Relaxed point defects in Tl2ZrTe3 (P21/m)

Each is one defect in a periodic cell, named by the atoms that it adds and removes. Nearby atoms may have rearranged, and its site needn't be the most stable one. Unless it was free, the lattice is the bulk crystal's, which may come from another functional.

One Te vacancy (Te23Tl16Zr8, charge +2), loosely relaxed in r2SCAN+rVV10:
47
Lattice="8.406 -8.3737 0.1561 -8.406 -8.3737 -0.1561 -7.0968 0 -11.4017" pbc="T T T"
Te -9.653 -3.146 -11.356
Te -9.623 -11.529 -11.335
Te -9.646 -7.34 -11.338
Te -0.953 -7.344 -11.029
Tl -6.714 -11.457 -9.677
Tl -6.73 -3.132 -9.704
Zr -10.727 -9.403 -9.589
Tl -6.756 -7.29 -9.627
Zr -10.736 -5.23 -9.596
Tl -6.5 -15.682 -9.538
Zr -2.372 -9.456 -9.388
Zr -2.346 -5.198 -9.36
Te -12.108 -7.332 -8.093
Te -3.832 -11.534 -7.972
Te -3.813 -3.132 -7.967
Te -8.492 -9.399 -7.9
Te -3.782 -7.34 -7.933
Te -8.5 -5.181 -7.911
Te -0.098 -9.408 -7.75
Te -0.062 -5.203 -7.751
Tl -5.559 -13.679 -5.858
Tl -5.704 -9.495 -5.752
Tl 2.811 -9.481 -5.775
Tl -9.81 -7.292 -5.767
Tl -5.713 -5.25 -5.77
Tl -1.496 -11.479 -5.654
Tl -1.526 -7.286 -5.683
Tl -1.458 -3.127 -5.65
Te -7.017 -11.74 -3.697
Te -7.05 -7.367 -3.682
Te 1.363 -11.368 -3.557
Te -3.362 -9.424 -3.459
Te -3.376 -5.204 -3.462
Te -3.328 -13.657 -3.416
Te 4.998 -9.327 -3.293
Zr -4.755 -11.542 -2.007
Zr -4.801 -7.337 -1.999
Zr 3.613 -11.487 -1.866
Tl -0.339 -13.58 -1.842
Tl -0.354 -1.158 -1.848
Tl -0.556 -9.493 -1.707
Tl -0.56 -5.244 -1.707
Zr 4.102 -7.321 -1.432
Te -5.894 -9.418 -0.256
Te 2.505 -13.579 -0.103
Te 2.525 -9.32 -0.104
Te 2.55 -5.298 -0.11

One Te vacancy (Te23Tl16Zr8, charge -2), loosely relaxed in r2SCAN+rVV10:
47
Lattice="8.406 -8.3737 0.1561 -8.406 -8.3737 -0.1561 -7.0968 0 -11.4017" pbc="T T T"
Te -9.549 -11.516 -11.4
Te -9.618 -7.389 -11.338
Te -9.606 -3.126 -11.348
Te -1.019 -7.329 -11.14
Tl -6.69 -11.538 -9.672
Tl -6.503 -15.675 -9.562
Zr -10.751 -9.489 -9.625
Zr -10.807 -5.241 -9.648
Tl -6.76 -3.055 -9.567
Zr -2.377 -9.368 -9.464
Tl -6.809 -7.318 -9.505
Zr -2.403 -5.177 -9.47
Te -12.109 -7.353 -8.108
Te -3.839 -11.534 -8.019
Te -3.821 -7.31 -7.973
Te -3.825 -3.138 -7.966
Te -8.511 -9.498 -7.864
Te -8.53 -5.162 -7.908
Te -0.097 -5.236 -7.776
Te -0.161 -9.344 -7.698
Tl -5.605 -9.562 -5.765
Tl -9.757 -7.308 -5.831
Tl -1.555 -11.489 -5.693
Tl -5.571 -5.246 -5.69
Tl -1.55 -7.194 -5.621
Tl -1.534 -3.221 -5.649
Tl -5.809 -13.972 -5.511
Tl 2.463 -8.946 -5.273
Te -7.017 -11.706 -3.688
Te -7 -7.421 -3.688
Te 1.422 -11.382 -3.576
Te -3.292 -13.678 -3.476
Te -3.288 -9.502 -3.414
Te 5.088 -9.327 -3.353
Te -3.377 -5.203 -3.295
Tl -0.111 -8.975 -2.179
Tl -0.256 -5.643 -2.089
Zr -4.719 -7.477 -1.994
Tl -0.325 -13.553 -1.898
Zr -4.727 -11.715 -1.915
Tl -0.409 -1.187 -1.851
Zr 3.665 -11.228 -1.764
Zr 3.966 -7.284 -1.534
Te -5.905 -9.484 -0.225
Te 2.543 -13.581 -0.133
Te 2.401 -9.296 -0.053
Te 2.414 -5.314 -0.063

One Zr vacancy (Te24Tl16Zr7, charge -4), relaxed in r2SCAN+rVV10:
47
Lattice="8.406 -8.3737 0.1561 -8.406 -8.3737 -0.1561 -7.0968 0 -11.4017" pbc="T T T"
Te -9.6 -11.49 -11.309
Te -9.603 -7.359 -11.31
Te -9.586 -3.197 -11.312
Te -1.277 -7.334 -11.204
Tl -6.593 -7.286 -9.762
Tl -6.94 -15.669 -9.683
Tl -6.593 -11.479 -9.697
Tl -6.583 -3.092 -9.666
Zr -10.739 -9.412 -9.539
Zr -2.393 -9.394 -9.531
Zr -10.744 -5.252 -9.547
Zr -2.359 -5.243 -9.495
Te -12.207 -7.343 -8.109
Te -3.839 -7.34 -8.04
Te -3.771 -11.542 -7.945
Te -8.464 -9.391 -7.872
Te -8.462 -5.2 -7.883
Te -3.741 -3.139 -7.916
Te -0.155 -9.396 -7.779
Te -0.107 -5.202 -7.766
Tl -9.954 -7.282 -5.76
Tl -5.654 -13.675 -5.652
Tl -5.615 -9.432 -5.748
Tl -5.562 -5.317 -5.725
Tl -1.52 -11.464 -5.553
Tl -1.441 -7.273 -5.615
Tl 2.662 -9.456 -5.525
Tl -1.486 -3.129 -5.521
Te -7.013 -11.495 -3.655
Te 1.128 -7.366 -3.728
Te -7.029 -7.364 -3.626
Te -3.233 -13.443 -3.483
Te 1.411 -11.636 -3.509
Te -3.27 -1.182 -3.513
Te -3.31 -9.352 -3.424
Te -3.277 -5.292 -3.391
Zr -4.704 -11.544 -1.991
Zr -4.747 -7.341 -1.955
Zr 3.707 -11.469 -1.823
Tl -0.254 -9.421 -1.846
Tl -0.231 -5.358 -1.791
Tl -0.498 -13.656 -1.721
Tl -0.53 -1.076 -1.734
Te -5.857 -9.372 -0.203
Te 2.555 -13.622 -0.06
Te 2.512 -9.47 -0.1
Te 2.54 -5.121 -0.066

One Tl vacancy (Te24Tl15Zr8, charge -1), relaxed in r2SCAN+rVV10:
47
Lattice="8.406 -8.3737 0.1561 -8.406 -8.3737 -0.1561 -7.0968 0 -11.4017" pbc="T T T"
Te -9.63 -11.537 -11.316
Te -9.604 -7.348 -11.313
Te -9.637 -3.151 -11.322
Te -1.211 -7.35 -11.179
Tl -6.711 -15.649 -9.671
Tl -6.725 -11.378 -9.653
Tl -6.725 -3.184 -9.66
Zr -10.732 -9.408 -9.557
Zr -10.722 -5.223 -9.558
Zr -2.342 -9.395 -9.406
Zr -2.347 -5.247 -9.408
Te -12.218 -7.333 -8.126
Te -3.787 -11.511 -7.968
Te -3.844 -7.337 -8.034
Te -3.79 -3.153 -7.972
Te -8.471 -9.287 -7.938
Te -8.461 -5.289 -7.94
Te -0.055 -9.394 -7.752
Te -0.063 -5.176 -7.746
Tl -5.613 -13.642 -5.751
Tl -5.641 -9.447 -5.772
Tl -9.885 -7.281 -5.822
Tl -5.653 -5.308 -5.791
Tl -1.436 -11.532 -5.714
Tl -1.513 -7.285 -5.724
Tl -1.436 -3.027 -5.717
Tl 2.784 -9.46 -5.598
Te -7.017 -11.566 -3.664
Te -7.026 -7.369 -3.658
Te 1.38 -11.555 -3.525
Te 1.384 -7.361 -3.522
Te -3.305 -13.594 -3.427
Te -3.311 -9.413 -3.44
Te -3.312 -5.214 -3.445
Te 5.099 -9.41 -3.282
Zr -4.765 -11.529 -1.976
Zr -4.717 -7.331 -1.98
Tl -0.366 -13.648 -1.751
Zr 3.627 -11.51 -1.837
Zr 3.64 -7.337 -1.838
Tl -0.378 -9.438 -1.707
Tl -0.394 -5.312 -1.694
Tl -0.368 -1.108 -1.75
Te -5.875 -9.401 -0.236
Te 2.534 -13.576 -0.085
Te 2.521 -9.377 -0.072
Te 2.508 -5.245 -0.07

One interstitial Te atom (Te25Tl16Zr8, charge -2), loosely relaxed in r2SCAN+rVV10:
49
Lattice="8.406 -8.3737 0.1561 -8.406 -8.3737 -0.1561 -7.0968 0 -11.4017" pbc="T T T"
Te -9.531 -11.582 -11.306
Te -9.902 -3.11 -11.318
Te -1.074 -7.624 -11.174
Tl -6.839 -3.437 -10.539
Zr -10.527 -9.114 -9.753
Tl -6.71 -11.581 -9.576
Tl -6.697 -7.137 -9.62
Zr -2.214 -5.61 -9.542
Zr -10.878 -5.16 -9.541
Zr -2.492 -9.494 -9.316
Tl 1.751 -7.662 -9.276
Te -12.126 -7.414 -8.14
Te -3.144 -3.128 -8.133
Te -8.318 -9.321 -7.936
Te -3.849 -7.278 -7.911
Te -8.632 -5.161 -7.89
Te -5.818 -2.535 -7.872
Te -3.969 -11.584 -7.813
Te -0.004 -5.323 -7.703
Te -0.341 -9.476 -7.498
Tl -5.799 -5.169 -5.864
Tl -5.608 -9.373 -5.755
Tl -9.85 -7.33 -5.847
Tl -5.62 -13.825 -5.728
Tl -1.553 -7.214 -5.571
Tl -1.226 -3.075 -5.575
Tl -1.628 -11.609 -5.533
Tl 2.648 -9.035 -5.272
Te -6.775 -11.57 -3.722
Te -7.047 -7.352 -3.61
Te 1.243 -11.486 -3.516
Te -3.444 -5.139 -3.461
Te -3.305 -13.766 -3.381
Te -3.285 -9.377 -3.426
Te 5.044 -9.486 -3.21
Te 1.252 -7.207 -3.172
Zr -4.527 -11.558 -1.988
Zr -4.758 -7.255 -1.946
Tl -0.516 -4.996 -1.897
Tl -0.285 -1.172 -1.859
Zr 3.455 -11.525 -1.781
Tl -0.46 -13.666 -1.704
Tl -0.495 -9.448 -1.667
Zr 3.646 -7.484 -1.668
Te -5.73 -9.435 -0.232
Te -2.414 -7.085 -0.059
Te 2.37 -13.676 -0.023
Te 2.365 -9.427 0.044
Te 2.695 -5.27 -0.036

One interstitial Te atom (Te25Tl16Zr8, charge -1, atomic moments summing to 0.6 μB), loosely relaxed in r2SCAN+rVV10:
49
Lattice="8.406 -8.3737 0.1561 -8.406 -8.3737 -0.1561 -7.0968 0 -11.4017" pbc="T T T"
Te -9.549 -7.138 -11.429
Te -9.517 -11.581 -11.323
Te -9.924 -3.124 -11.304
Te -1.099 -7.587 -11.16
Tl -6.845 -3.409 -10.565
Zr -10.513 -9.191 -9.715
Tl -6.69 -11.566 -9.62
Tl -6.704 -7.152 -9.65
Zr -2.197 -5.551 -9.513
Zr -10.876 -5.168 -9.51
Zr -2.487 -9.483 -9.299
Tl 1.744 -7.618 -9.31
Te -12.125 -7.428 -8.144
Te -3.186 -3.141 -8.038
Te -8.311 -9.336 -7.926
Te -3.84 -7.28 -7.921
Te -8.632 -5.174 -7.892
Te -5.864 -2.516 -7.89
Te -3.957 -11.58 -7.812
Te 0.01 -5.289 -7.709
Te -0.326 -9.465 -7.517
Tl -5.792 -5.167 -5.88
Tl -9.861 -7.334 -5.85
Tl -5.63 -13.819 -5.726
Tl -5.612 -9.39 -5.743
Tl -1.536 -7.202 -5.583
Tl -1.61 -11.606 -5.538
Tl -1.221 -3.064 -5.525
Tl 2.64 -9.059 -5.261
Te -6.805 -11.574 -3.696
Te -7.052 -7.358 -3.629
Te 1.242 -11.502 -3.523
Te -3.442 -5.164 -3.462
Te -3.298 -13.745 -3.401
Te -3.274 -9.382 -3.435
Te 5.043 -9.469 -3.204
Te 1.252 -7.199 -3.192
Zr -4.546 -11.553 -1.986
Zr -4.777 -7.312 -1.967
Tl -0.516 -5.031 -1.852
Zr 3.466 -11.532 -1.822
Tl -0.287 -1.152 -1.833
Tl -0.438 -13.683 -1.703
Tl -0.467 -9.455 -1.681
Zr 3.639 -7.424 -1.688
Te -5.735 -9.449 -0.222
Te 2.403 -13.671 -0.051
Te 2.395 -9.417 0.007
Te 2.694 -5.25 -0.025

One interstitial Zr atom (Te24Tl16Zr9, charge +4), relaxed in r2SCAN+rVV10:
49
Lattice="8.406 -8.3737 0.1561 -8.406 -8.3737 -0.1561 -7.0968 0 -11.4017" pbc="T T T"
Te -9.589 -3.122 -11.354
Te -9.601 -11.541 -11.336
Te -9.602 -7.311 -11.336
Te -1.204 -7.368 -11.204
Zr -10.875 -9.425 -9.913
Tl -6.74 -15.681 -9.666
Tl -6.67 -11.403 -9.63
Tl -6.671 -7.388 -9.603
Zr -10.724 -5.11 -9.641
Tl -6.78 -3.129 -9.616
Zr -2.302 -5.338 -9.492
Zr -2.355 -9.417 -9.394
Te -12.21 -7.318 -8.168
Te -3.781 -11.506 -7.981
Te -3.773 -7.326 -7.987
Te -3.797 -3.17 -8.003
Te -8.488 -5.259 -7.912
Te -0.045 -5.2 -7.806
Te -8.761 -9.43 -7.742
Te -0.063 -9.384 -7.739
Zr -11.277 -9.421 -6.559
Tl -5.605 -5.269 -5.764
Tl -5.581 -13.602 -5.724
Tl -1.482 -11.441 -5.652
Tl -5.599 -9.43 -5.736
Tl -1.478 -7.332 -5.658
Tl -9.651 -6.909 -5.569
Tl 2.372 -9.441 -5.526
Tl -1.169 -3.586 -5.404
Te -7.002 -11.516 -3.665
Te -7.021 -7.333 -3.682
Te 1.374 -11.58 -3.505
Te 1.369 -7.303 -3.508
Te -3.275 -13.583 -3.389
Te -3.31 -9.415 -3.42
Te 5.073 -9.436 -3.402
Te -3.334 -5.277 -3.409
Zr -4.732 -11.521 -1.999
Zr -4.734 -7.356 -1.979
Tl -0.444 -1.054 -1.882
Zr 3.619 -11.597 -1.81
Zr 3.623 -7.279 -1.822
Tl -0.379 -13.614 -1.691
Tl -0.352 -9.44 -1.74
Tl -0.398 -5.248 -1.721
Te -6.013 -9.426 -0.277
Te 2.507 -13.595 -0.051
Te 2.592 -9.409 -0.13
Te 2.509 -5.223 -0.072

One interstitial Zr atom (Te24Tl16Zr9, charge +3, atomic moments summing to 0.6 μB), loosely relaxed in r2SCAN+rVV10:
49
Lattice="8.406 -8.3737 0.1561 -8.406 -8.3737 -0.1561 -7.0968 0 -11.4017" pbc="T T T"
Te -9.582 -3.106 -11.377
Te -9.603 -11.541 -11.342
Te -9.627 -7.325 -11.342
Te -1.192 -7.386 -11.221
Tl -6.748 -15.663 -9.682
Zr -10.83 -9.438 -9.723
Zr -10.702 -5.113 -9.69
Tl -6.703 -11.413 -9.623
Tl -6.707 -7.375 -9.615
Tl -6.768 -3.119 -9.639
Zr -2.303 -5.318 -9.509
Zr -2.367 -9.405 -9.404
Te -12.258 -7.264 -8.158
Te -3.778 -11.514 -7.997
Te -3.772 -7.338 -7.984
Te -3.825 -3.216 -7.998
Te -8.497 -5.246 -7.923
Te -0.057 -5.194 -7.789
Te -8.678 -9.414 -7.704
Te -0.067 -9.378 -7.748
Zr -11.286 -9.395 -6.595
Tl -5.599 -13.609 -5.753
Tl -5.626 -5.292 -5.772
Tl -1.491 -11.443 -5.672
Tl -5.605 -9.459 -5.741
Tl -1.463 -7.321 -5.657
Tl -9.622 -6.907 -5.554
Tl 2.374 -9.452 -5.527
Tl -1.17 -3.543 -5.402
Te -6.991 -11.547 -3.667
Te -7.021 -7.35 -3.686
Te 1.378 -11.586 -3.517
Te 1.382 -7.308 -3.51
Te -3.301 -13.581 -3.415
Te -3.313 -9.411 -3.422
Te 5.08 -9.436 -3.371
Te -3.326 -5.272 -3.426
Zr -4.724 -11.497 -1.965
Zr -4.743 -7.36 -1.965
Tl -0.385 -1.077 -1.865
Zr 3.622 -11.601 -1.821
Zr 3.632 -7.277 -1.82
Tl -0.408 -13.624 -1.711
Tl -0.364 -9.443 -1.748
Tl -0.414 -5.272 -1.721
Te -5.972 -9.409 -0.248
Te 2.499 -13.593 -0.057
Te 2.584 -9.409 -0.139
Te 2.505 -5.226 -0.058

One interstitial Tl atom (Te24Tl17Zr8, charge +3), loosely relaxed in r2SCAN+rVV10:
49
Lattice="8.406 -8.3737 0.1561 -8.406 -8.3737 -0.1561 -7.0968 0 -11.4017" pbc="T T T"
Te -9.687 -7.313 -11.402
Te -9.6 -3.143 -11.335
Te -9.578 -11.533 -11.232
Te -1.298 -7.374 -11.248
Tl -6.573 -15.704 -10.056
Tl -6.257 -11.531 -9.866
Tl -6.582 -7.254 -9.947
Zr -10.832 -9.279 -9.67
Zr -10.792 -5.174 -9.588
Tl -6.738 -3.089 -9.579
Zr -2.418 -9.428 -9.498
Zr -2.428 -5.339 -9.454
Te -3.945 -15.655 -8.066
Te -3.913 -7.394 -8.028
Tl -8.782 -11.524 -7.945
Te -3.714 -11.506 -7.887
Te -8.523 -8.736 -7.879
Te -8.479 -5.334 -7.927
Te -3.624 -3.148 -7.914
Te -0.095 -9.198 -7.797
Te -0.073 -5.966 -7.741
Tl -5.737 -9.451 -5.756
Tl -5.653 -5.284 -5.81
Tl -5.647 -13.621 -5.734
Tl 2.722 -9.438 -5.657
Tl -10.205 -7.124 -5.665
Tl -1.305 -11.456 -5.639
Tl -1.732 -7.42 -5.41
Tl -1.632 -3.121 -4.983
Te -7.071 -7.34 -3.685
Te -7.045 -11.554 -3.615
Te 1.404 -11.552 -3.523
Te -3.373 -9.491 -3.46
Te 1.345 -7.349 -3.543
Te -3.331 -5.272 -3.456
Te -3.305 -13.544 -3.394
Te 5.06 -9.362 -3.318
Zr -4.774 -11.529 -1.96
Zr -4.788 -7.432 -2.035
Zr 3.656 -11.505 -1.886
Zr 3.609 -7.262 -1.873
Tl -0.437 -9.471 -1.797
Tl -0.416 -1.04 -1.759
Tl -0.391 -13.617 -1.737
Tl -0.41 -5.3 -1.724
Te -5.906 -9.451 -0.247
Te 2.593 -13.571 -0.14
Te 2.499 -9.418 -0.14
Te 2.518 -5.195 -0.069

One interstitial Tl atom (Te24Tl17Zr8, charge +1), relaxed in r2SCAN+rVV10:
49
Lattice="8.406 -8.3737 0.1561 -8.406 -8.3737 -0.1561 -7.0968 0 -11.4017" pbc="T T T"
Te -9.594 -11.442 -11.35
Te -9.711 -7.282 -11.377
Te -9.709 -3.108 -11.392
Te -1.216 -7.299 -11.226
Tl -6.785 -7.216 -9.757
Tl -6.78 -3.02 -9.817
Tl -6.694 -15.599 -9.718
Tl -6.681 -11.364 -9.671
Zr -10.808 -9.35 -9.637
Zr -10.796 -5.167 -9.599
Zr -2.392 -9.37 -9.508
Zr -2.351 -5.188 -9.528
Te -12.231 -7.277 -8.141
Te -3.891 -7.292 -8.112
Te -3.901 -3.109 -8.128
Te -3.795 -11.439 -7.993
Te -8.511 -9.273 -7.981
Te -8.492 -5.115 -7.979
Te -0.08 -9.359 -7.872
Te -0.075 -5.127 -7.9
Tl -1.772 -7.658 -5.881
Tl -1.82 -2.611 -5.865
Tl -5.407 -13.572 -5.773
Tl -5.702 -9.383 -5.82
Tl -9.869 -7.159 -5.837
Tl -5.698 -5.239 -5.829
Tl -1.433 -11.426 -5.695
Tl 2.763 -9.452 -5.681
Tl -0.406 -5.128 -4.756
Te -7.11 -7.306 -3.706
Te 1.317 -11.493 -3.567
Te -6.94 -11.394 -3.621
Te 1.455 -7.376 -3.566
Te -3.363 -9.322 -3.48
Te -3.45 -5.156 -3.472
Te -3.247 -13.516 -3.44
Te 5.088 -9.346 -3.294
Zr -4.682 -11.432 -1.972
Zr -4.842 -7.247 -2.041
Zr 3.559 -11.44 -1.87
Zr 3.685 -7.251 -1.865
Tl -0.446 -9.395 -1.825
Tl -0.426 -1.036 -1.764
Tl -0.389 -13.583 -1.74
Tl -0.436 -5.268 -1.506
Te -5.89 -9.331 -0.277
Te 2.475 -13.506 -0.108
Te 2.477 -9.31 -0.149
Te 2.54 -5.146 -0.138

Te in place of one Zr atom (Te25Tl16Zr7, charge -2), relaxed in r2SCAN+rVV10:
48
Lattice="8.406 -8.3737 0.1561 -8.406 -8.3737 -0.1561 -7.0968 0 -11.4017" pbc="T T T"
Te -9.588 -11.451 -11.292
Te -9.581 -7.339 -11.306
Te -9.62 -3.221 -11.313
Te -1.228 -7.36 -11.13
Tl -6.631 -11.404 -9.701
Tl -6.604 -7.262 -9.696
Tl -6.681 -3.183 -9.687
Tl -6.722 -15.771 -9.586
Zr -10.751 -9.379 -9.571
Zr -10.76 -5.265 -9.573
Zr -2.429 -9.47 -9.453
Zr -2.342 -5.192 -9.414
Te -12.209 -7.345 -8.066
Te -3.776 -3.145 -7.96
Te -3.781 -11.532 -7.934
Te -8.481 -9.358 -7.875
Te -3.75 -7.319 -7.948
Te -8.499 -5.216 -7.86
Te -0.138 -9.466 -7.759
Te 0.009 -5.19 -7.826
Tl -5.599 -13.574 -5.746
Tl -5.622 -9.413 -5.73
Tl -9.909 -7.29 -5.718
Tl -1.328 -7.251 -5.695
Tl -5.618 -5.302 -5.726
Tl -1.356 -3.137 -5.651
Tl -1.533 -11.454 -5.591
Tl 2.687 -9.562 -5.603
Te -6.989 -11.485 -3.651
Te -7.033 -7.358 -3.643
Te 1.334 -7.356 -3.622
Te -3.218 -13.281 -3.49
Te 1.344 -11.641 -3.503
Te -3.222 -9.252 -3.503
Te -3.244 -5.289 -3.46
Te -3.372 -1.259 -3.477
Zr -4.666 -11.239 -1.998
Zr -4.747 -7.312 -1.94
Te 3.74 -7.31 -1.91
Zr 3.632 -11.75 -1.791
Tl -0.326 -9.464 -1.807
Tl -0.305 -5.284 -1.766
Tl -0.455 -1.091 -1.771
Tl -0.446 -13.662 -1.723
Te -5.913 -9.347 -0.158
Te 2.542 -9.531 -0.09
Te 2.622 -5.092 -0.116
Te 2.45 -13.683 0.038

Te in place of one Zr atom (Te25Tl16Zr7, charge -3, atomic moments summing to 0.6 μB), loosely relaxed in r2SCAN+rVV10:
48
Lattice="8.406 -8.3737 0.1561 -8.406 -8.3737 -0.1561 -7.0968 0 -11.4017" pbc="T T T"
Te -9.61 -11.477 -11.27
Te -9.637 -7.358 -11.308
Te -9.594 -3.213 -11.304
Te -1.021 -7.34 -10.971
Tl -6.596 -7.262 -9.865
Tl -6.638 -11.334 -9.747
Tl -6.583 -3.16 -9.666
Zr -10.772 -5.253 -9.571
Zr -10.759 -9.422 -9.527
Zr -2.4 -9.41 -9.509
Tl -6.796 -15.774 -9.402
Zr -2.29 -5.272 -9.429
Te -3.912 -7.349 -8.104
Te -3.829 -11.529 -7.981
Te -12.157 -7.338 -8.05
Te -8.454 -9.33 -7.88
Te -8.459 -5.225 -7.921
Te -3.741 -3.162 -7.899
Te -0.233 -9.479 -7.676
Te 0.032 -5.122 -7.742
Tl -9.858 -7.259 -5.768
Tl -1.524 -11.524 -5.659
Tl -5.617 -9.457 -5.71
Tl -1.657 -7.192 -5.745
Tl -5.622 -5.317 -5.724
Tl -5.71 -13.757 -5.641
Tl 2.522 -9.432 -5.553
Tl -1.289 -3.102 -5.629
Te 0.728 -7.373 -3.853
Te -6.991 -11.528 -3.614
Te -7.049 -7.38 -3.618
Te -3.296 -1.243 -3.564
Te -3.158 -13.355 -3.473
Te 1.376 -11.639 -3.502
Te -3.269 -9.331 -3.451
Te -3.258 -5.268 -3.426
Te 3.876 -7.315 -2.148
Zr -4.706 -11.331 -1.941
Zr -4.752 -7.299 -1.95
Zr 3.665 -11.681 -1.781
Tl -0.32 -9.452 -1.808
Tl -0.447 -13.645 -1.675
Tl -0.289 -5.352 -1.741
Tl -0.489 -1.111 -1.727
Te 2.638 -9.366 -0.221
Te -5.91 -9.353 -0.149
Te 2.69 -5.185 -0.142
Te 2.449 -13.644 0.025

Te in place of one Tl atom (Te25Tl15Zr8, charge +1), relaxed in r2SCAN+rVV10:
48
Lattice="8.406 -8.3737 0.1561 -8.406 -8.3737 -0.1561 -7.0968 0 -11.4017" pbc="T T T"
Te -9.623 -11.513 -11.416
Te -9.589 -3.159 -11.399
Te -9.585 -7.316 -11.321
Te -1.14 -7.336 -11.228
Zr -10.948 -9.378 -9.832
Zr -10.956 -5.201 -9.77
Tl -6.637 -11.429 -9.726
Tl -6.569 -3.177 -9.681
Tl -6.739 -15.69 -9.605
Zr -2.264 -9.393 -9.493
Zr -2.271 -5.208 -9.475
Te -7.029 -7.325 -8.322
Te -12.191 -7.325 -8.192
Te -3.736 -11.511 -8.011
Te -3.633 -7.318 -8.036
Te -3.672 -3.115 -7.985
Te -8.678 -9.53 -7.934
Te -8.635 -5.068 -7.929
Te -0.049 -9.486 -7.753
Te -0.028 -5.129 -7.763
Tl -5.63 -13.635 -5.835
Tl -5.576 -5.24 -5.76
Tl 2.753 -9.473 -5.673
Tl -5.591 -9.414 -5.74
Tl -9.892 -7.305 -5.732
Tl -1.403 -7.293 -5.702
Tl -1.476 -11.379 -5.432
Tl -1.466 -3.234 -5.413
Te -6.994 -11.56 -3.711
Te -6.98 -7.327 -3.684
Te 1.422 -7.361 -3.559
Te -3.312 -13.629 -3.515
Te 1.398 -11.517 -3.521
Te -3.284 -9.411 -3.418
Te -3.295 -5.246 -3.424
Te 5.068 -9.418 -3.348
Zr -4.743 -11.585 -2.032
Zr -4.708 -7.333 -1.99
Tl -0.445 -13.618 -1.854
Zr 3.644 -7.338 -1.852
Tl -0.446 -1.074 -1.898
Zr 3.666 -11.473 -1.835
Tl -0.321 -9.388 -1.711
Tl -0.312 -5.309 -1.734
Te -5.994 -9.435 -0.345
Te 2.43 -13.593 -0.156
Te 2.555 -9.367 -0.081
Te 2.547 -5.273 -0.086

Zr in place of one Te atom (Te23Tl16Zr9, charge +2), relaxed in r2SCAN+rVV10:
48
Lattice="8.406 -8.3737 0.1561 -8.406 -8.3737 -0.1561 -7.0968 0 -11.4017" pbc="T T T"
Te -9.588 -11.422 -11.392
Te -9.667 -7.224 -11.403
Te -9.676 -3.082 -11.42
Te -0.969 -7.277 -11.008
Tl -6.802 -3.032 -9.774
Tl -6.715 -11.402 -9.698
Zr -10.738 -9.29 -9.644
Tl -6.779 -7.156 -9.637
Zr -10.781 -5.12 -9.635
Tl -6.581 -15.574 -9.483
Zr -2.332 -9.391 -9.437
Zr -2.248 -5.183 -9.315
Te -3.846 -11.447 -8.055
Te -12.136 -7.24 -8.116
Te -3.777 -3.046 -8.067
Te -8.501 -9.296 -7.968
Te -8.533 -5.085 -7.95
Te -3.724 -7.271 -7.942
Te -0.125 -9.359 -7.732
Te -0.016 -5.068 -7.66
Tl 2.806 -9.46 -6.144
Tl -5.798 -9.624 -5.881
Tl -9.838 -7.201 -5.853
Tl -5.552 -5.29 -5.831
Tl -1.61 -11.434 -5.735
Tl -1.422 -7.18 -5.641
Tl -1.53 -2.975 -5.65
Tl 2.34 -6.244 -4.538
Te -7.05 -7.355 -3.783
Te -7.043 -11.831 -3.73
Te 1.275 -11.506 -3.687
Te -3.458 -9.36 -3.582
Te -3.334 -13.471 -3.517
Te -3.319 -5.141 -3.478
Te 4.869 -9.192 -3.301
Zr 2.044 -8.92 -2.853
Zr -4.823 -7.212 -2.084
Zr -4.797 -11.417 -2.009
Zr 3.582 -11.472 -1.876
Tl -0.932 -9.363 -1.852
Tl 0.145 -5.976 -1.914
Tl -0.367 -1.193 -1.905
Tl -0.414 -13.648 -1.844
Zr 4.059 -6.977 -1.484
Te -5.927 -9.316 -0.32
Te 2.439 -13.531 -0.138
Te 2.472 -9.229 -0.115
Te 2.573 -5.057 0.004

Zr in place of one Te atom (Te23Tl16Zr9, charge +4), relaxed in r2SCAN+rVV10:
48
Lattice="8.406 -8.3737 0.1561 -8.406 -8.3737 -0.1561 -7.0968 0 -11.4017" pbc="T T T"
Te -9.402 -11.72 -11.385
Te -9.418 -3.072 -11.274
Te -9.682 -7.368 -11.162
Te -0.943 -7.388 -11.121
Zr -10.556 -9.774 -9.701
Zr -10.634 -5.034 -9.666
Tl -6.958 -10.906 -9.519
Tl -6.712 -7.155 -9.524
Zr -2.313 -5.334 -9.457
Zr -2.23 -9.309 -9.404
Tl 1.642 -7.791 -9.235
Tl -6.789 -3.493 -9.232
Zr -5.524 -13.403 -8.641
Tl -12.019 -7.525 -8.227
Te -3.675 -11.405 -7.886
Te -3.663 -7.313 -7.895
Te -3.606 -3.285 -7.919
Te -8.617 -9.192 -7.745
Te 0.159 -5.202 -7.743
Te -8.882 -5.543 -7.602
Te -0.06 -9.513 -7.546
Tl -5.626 -9.447 -5.692
Tl -5.604 -5.32 -5.686
Tl -5.524 -13.858 -5.546
Tl 3.008 -9.508 -5.505
Tl -1.372 -7.244 -5.501
Tl -1.38 -3.065 -5.519
Tl -1.35 -11.644 -5.385
Te -6.897 -11.699 -3.691
Te -6.923 -7.402 -3.622
Te -3.234 -13.673 -3.459
Te 1.551 -11.498 -3.452
Te 1.551 -7.411 -3.492
Te -3.265 -9.457 -3.397
Te -3.291 -5.264 -3.292
Te -3.154 -1.082 -3.345
Zr -4.671 -11.581 -2
Zr -4.683 -7.441 -1.951
Tl -0.323 -13.711 -1.918
Zr 3.805 -11.469 -1.76
Zr 3.806 -7.382 -1.769
Tl -0.215 -1.15 -1.81
Tl -0.334 -9.412 -1.74
Tl -0.332 -5.365 -1.675
Te -5.822 -9.489 -0.124
Te 2.673 -5.269 -0.058
Te 2.473 -13.627 0.044
Te 2.618 -9.401 -0.013
